Relaxed structures: In0.5Ga0.5As/In0.1875Al0.0625Ga0.75As on InP(001)

Each layer is strained to the substrate's lattice, and an alloy is one quasirandom cell.

A superlattice of the two layers (AlAs48Ga30In17), relaxed in r2SCAN:
96
Lattice="8.3226 0 0 0 8.3226 0 0 0 34.3156" pbc="T T T"
Ga 4.159 -0.001 0.698
In 8.317 0.008 0.726
Ga -0.001 4.16 0.67
Ga 4.158 4.161 0.709
As 2.072 4.136 2.026
As 2.194 0.025 2.142
As 6.245 4.237 2.061
As 6.122 8.235 2.178
In 6.204 2.114 3.625
In 2.113 6.203 3.617
Ga 6.2 6.197 3.574
In 2.123 2.122 3.67
As 8.201 6.239 4.997
As 8.313 2.073 5.149
As 4.276 6.132 5.117
As 4.177 2.19 5.27
In 8.28 4.204 6.639
In 4.202 8.279 6.647
In 8.271 8.271 6.645
Ga 4.208 4.207 6.651
As 2.186 4.269 8.047
As 6.139 4.167 8.17
As 2.075 8.21 8.159
As 6.238 0.002 8.282
In 2.112 2.111 9.561
Ga 6.201 2.117 9.583
Ga 2.118 6.203 9.551
Ga 6.208 6.212 9.567
As 8.321 6.134 10.859
As 8.213 2.19 10.976
As 4.166 6.243 10.969
As 4.263 2.071 11.086
Ga 4.192 4.198 12.369
Ga 8.276 4.205 12.372
Ga 4.204 8.276 12.407
In 8.283 8.282 12.368
As 2.084 4.18 13.651
As 6.22 4.273 13.796
As 2.171 8.308 13.765
As 6.155 8.201 13.909
In 2.119 2.121 15.247
In 6.206 2.111 15.299
In 2.111 6.204 15.306
Ga 6.199 6.198 15.346
As 8.232 6.14 16.748
As 0.025 2.178 16.78
As 4.136 2.083 16.891
As 4.24 6.232 16.86
Ga 4.16 0.005 18.245
Ga 0.007 4.155 18.211
Ga 4.161 4.155 18.218
In 0.012 8.318 18.218
As 6.234 4.073 19.551
As 2.1 4.183 19.605
As 6.156 0.099 19.658
As 2.173 8.305 19.712
Ga 2.115 2.115 21.017
Ga 6.209 2.121 21.038
In 6.216 6.213 21.05
Ga 2.126 6.21 21.053
As 0.006 2.179 22.349
As 0.104 6.148 22.441
As 4.156 2.098 22.457
As 4.076 6.238 22.548
In 0.017 0.024 23.848
Al 0.022 4.145 23.84
Ga 4.141 0.022 23.872
Ga 4.144 4.149 23.856
As 2.093 4.147 25.223
As 6.232 4.161 25.194
As 2.168 0.011 25.332
As 6.153 0.002 25.302
Ga 2.114 2.113 26.62
Ga 6.206 2.115 26.615
Ga 2.115 6.207 26.627
Ga 6.208 6.209 26.621
As 0.012 2.169 27.907
As 0.002 6.154 27.938
As 4.147 2.096 28.015
As 4.161 6.232 28.045
In 0.023 0.017 29.39
Ga 4.144 0.023 29.4
Ga 0.022 4.141 29.368
Ga 4.149 4.145 29.389
As 6.24 4.072 30.693
As 6.15 0.103 30.801
As 2.096 4.154 30.785
As 2.175 0.007 30.894
Ga 2.115 2.115 32.228
Ga 6.21 2.123 32.19
Ga 2.121 6.209 32.197
In 6.216 6.214 32.185
As 8.304 2.163 33.53
As 4.183 2.101 33.632
As 0.099 6.162 33.581
As 4.076 6.227 33.682
